Relaxed crystal structures

K2AgTaSe4 (Fddd), relaxed in r2SCAN+rVV10:
{"group": "Fddd", "origin": 2, "cell": {"a": 5.959, "b": 13.464, "c": 24.283}, "sites": [["Ta", "8a", 0.125, 0.125, 0.125], ["Ag", "8b", 0.125, 0.125, 0.625], ["K", "16g", 0.125, 0.125, 0.4444], ["Se", "32h", 0.9019, 0.2323, 0.1831]]}

K2AgVSe4 (Fddd), relaxed in r2SCAN+rVV10:
{"group": "Fddd", "origin": 2, "cell": {"a": 5.857, "b": 13.15, "c": 23.796}, "sites": [["V", "8a", 0.125, 0.125, 0.125], ["Ag", "8b", 0.125, 0.125, 0.625], ["K", "16g", 0.125, 0.125, 0.4445], ["Se", "32h", 0.9129, 0.2296, 0.1827]]}

K2AgVSe4 (Fddd), relaxed in r2SCAN+rVV10:
{"group": "Fddd", "origin": 2, "cell": {"a": 5.947, "b": 13.209, "c": 22.813}, "sites": [["Ag", "8a", 0.125, 0.125, 0.125], ["V", "8b", 0.125, 0.125, 0.625], ["K", "16g", 0.125, 0.125, 0.442], ["Se", "32h", 0.8334, 0.2293, 0.1849]]}

Rb2AgBSe4 (Cm), relaxed in r2SCAN+rVV10:
{"group": "Cm", "cell": {"a": 13.945, "b": 4.591, "c": 7.641, "beta": 102.73}, "sites": [["B", "2a", 0, 0, 0], ["Se", "2a", 0.1247, 0, 0.1655], ["Se", "2a", 0.87, 0, 0.0632], ["Se", "2a", 0.9845, 0, 0.7382], ["Se", "2a", 0.1393, 0, 0.6613], ["Ag", "2a", 0.2621, 0, 0.9743], ["Rb", "2a", 0.4952, 0, 0.3721], ["Rb", "2a", 0.7567, 0, 0.457]]}

Ba2AgBSe4 (Fddd), relaxed in r2SCAN+rVV10:
{"group": "Fddd", "origin": 2, "cell": {"a": 6.421, "b": 12.148, "c": 22.144}, "sites": [["Ag", "8a", 0.125, 0.125, 0.125], ["B", "8b", 0.125, 0.125, 0.625], ["Ba", "16g", 0.125, 0.125, 0.4397], ["Se", "32h", 0.8118, 0.222, 0.1821]]}

Tl2AgBSe4 (Cm), relaxed in r2SCAN+rVV10:
{"group": "Cm", "cell": {"a": 13.579, "b": 4.258, "c": 7.681, "beta": 97.2}, "sites": [["B", "2a", 0, 0, 0], ["Se", "2a", 0.1176, 0, 0.1679], ["Se", "2a", 0.8682, 0, 0.079], ["Se", "2a", 0.9893, 0, 0.745], ["Se", "2a", 0.1529, 0, 0.662], ["Ag", "2a", 0.261, 0, 0.9628], ["Tl", "2a", 0.4836, 0, 0.3559], ["Tl", "2a", 0.7532, 0, 0.475]]}

CsAgB2Se4 (Ima2), relaxed in r2SCAN+rVV10:
{"group": "Ima2", "cell": {"a": 13.492, "b": 5.502, "c": 12.312}, "sites": [["Ag", "4a", 0, 0, 0], ["B", "4a", 0, 0, 0.2596], ["B", "4a", 0, 0, 0.7463], ["Se", "8c", 0.0834, 0.2407, 0.1658], ["Se", "8c", 0.0858, 0.7582, 0.8366], ["Cs", "4b", 0.25, 0.7317, 0.0938]]}

Rb2AgBSe4 (P-1), relaxed in r2SCAN+rVV10:
{"group": "P-1", "cell": {"a": 6.197, "b": 6.955, "c": 12.754, "alpha": 86.04, "beta": 95.23, "gamma": 61.65}, "sites": [["B", "2i", 0.2247, 0.2628, 0.2962], ["Se", "2i", 0.302, 0.4844, 0.3386], ["Se", "2i", 0.0703, 0.1296, 0.3808], ["Se", "2i", 0.3068, 0.1169, 0.1645], ["Se", "2i", 0.4829, 0.2898, 0.0545], ["Ag", "2i", 0.7111, 0.2912, 0.2311], ["Rb", "2i", 0.3116, 0.2869, 0.5988], ["Rb", "2i", 1.0091, 0.2326, 0.9]]}

K2AgBSe4 (P-1), relaxed in r2SCAN+rVV10:
{"group": "P-1", "cell": {"a": 6.162, "b": 7.373, "c": 12.348, "alpha": 83.47, "beta": 94.2, "gamma": 56.28}, "sites": [["B", "2i", 0.2343, 0.2789, 0.3055], ["Se", "2i", 0.279, 0.5078, 0.3323], ["Se", "2i", 0.0963, 0.1502, 0.402], ["Se", "2i", 0.3222, 0.1291, 0.1738], ["Se", "2i", 0.5033, 0.2819, 0.0554], ["Ag", "2i", 0.7506, 0.2644, 0.2359], ["K", "2i", 0.3362, 0.313, 0.5979], ["K", "2i", 0.0241, 0.2484, 0.9154]]}

K2AgBSe4 (P-1), relaxed in PBE:
{"group": "P-1", "cell": {"a": 7.305, "b": 10.033, "c": 11.949, "alpha": 82.49, "beta": 90.18, "gamma": 40.94}, "sites": [["B", "2i", 0.2616, 0.287, 0.2861], ["Se", "2i", 0.3558, 0.4016, 0.345], ["Se", "2i", 0.0276, 0.282, 0.3608], ["Se", "2i", 0.3864, 0.1594, 0.1486], ["Se", "2i", 0.7235, 0.1322, 0.0769], ["Ag", "2i", 0.8148, 0.2225, 0.2407], ["K", "2i", 0.3502, 0.2339, 0.6091], ["K", "2i", -0.1178, 0.3532, 0.93]]}

K2AgBSe4 (P-1), relaxed in r2SCAN+rVV10:
{"group": "P-1", "cell": {"a": 7.192, "b": 9.781, "c": 11.186, "alpha": 84.18, "beta": 92.59, "gamma": 41.4}, "sites": [["B", "2i", 0.2897, 0.2725, 0.2922], ["Se", "2i", 0.3919, 0.3866, 0.3565], ["Se", "2i", 0.0639, 0.2602, 0.37], ["Se", "2i", 0.3941, 0.1523, 0.1422], ["Se", "2i", 0.7116, 0.137, 0.059], ["Ag", "2i", 0.832, 0.2119, 0.2371], ["K", "2i", 0.3452, 0.2458, 0.6256], ["K", "2i", 0.8709, 0.3588, 0.9271]]}

K2AgBSe4 (P-1), relaxed in r2SCAN+rVV10:
{"group": "P-1", "cell": {"a": 7.562, "b": 6.843, "c": 9.213, "alpha": 73.89, "beta": 71.62, "gamma": 94.09}, "sites": [["B", "2i", 0.5889, 0.7329, 0.2065], ["Se", "2i", 0.8171, 0.6848, 1.0594], ["Se", "2i", 0.3343, 0.6808, 0.1999], ["Se", "2i", 0.5707, 0.8222, 0.3946], ["Se", "2i", 0.8704, 0.8977, 0.4204], ["Ag", "2i", 0.0793, 0.9148, 0.1226], ["K", "2i", 0.8823, 0.3994, 0.3846], ["K", "2i", 0.4318, 0.2214, 0.1896]]}

Tl2AgBSe4 (P-1), relaxed in r2SCAN+rVV10:
{"group": "P-1", "cell": {"a": 7.366, "b": 6.968, "c": 9.134, "alpha": 72.66, "beta": 73.94, "gamma": 94.57}, "sites": [["B", "2i", 0.5959, 0.7295, 0.2082], ["Se", "2i", 0.8279, 0.6862, 0.0672], ["Se", "2i", 0.3417, 0.6654, 0.1879], ["Se", "2i", 0.5713, 0.8176, 0.3954], ["Se", "2i", 0.8775, 0.9297, 0.4107], ["Ag", "2i", 0.0982, 0.9212, 0.1274], ["Tl", "2i", 0.8818, 0.385, 0.4049], ["Tl", "2i", 0.4208, 0.2235, 0.1858]]}

Cs2AgBSe4 (P-1), relaxed in r2SCAN+rVV10:
{"group": "P-1", "cell": {"a": 6.344, "b": 6.579, "c": 13.291, "alpha": 86.61, "beta": 94.7, "gamma": 65.95}, "sites": [["B", "2i", 0.2357, 0.2437, 0.29], ["Se", "2i", 0.344, 0.4498, 0.3458], ["Se", "2i", 0.0572, 0.1129, 0.3621], ["Se", "2i", 0.3068, 0.1122, 0.1584], ["Se", "2i", 0.4982, 0.2984, 0.0607], ["Ag", "2i", 0.7041, 0.3068, 0.2317], ["Cs", "2i", 0.2799, 0.2509, 0.6001], ["Cs", "2i", 0.0248, 0.2486, 0.8887]]}

Cs2AgBSe4 (C2), relaxed in r2SCAN+rVV10:
{"group": "C2", "cell": {"a": 10.981, "b": 7.003, "c": 13.453, "beta": 92.85}, "sites": [["B", "4c", 0.2339, 0.0752, 0.2948], ["Se", "4c", 0.3917, 0.1338, 0.3533], ["Se", "4c", 0.0829, 0.1176, 0.3623], ["Se", "4c", 0.1996, 0.9456, 0.1642], ["Se", "4c", 0.3831, 0.9244, 0.0743], ["Ag", "4c", 0.4964, 0.8639, 0.2404], ["Cs", "4c", 0.2359, 0.6112, 0.4014], ["Cs", "4c", 0.3539, 0.4215, 0.1222]]}
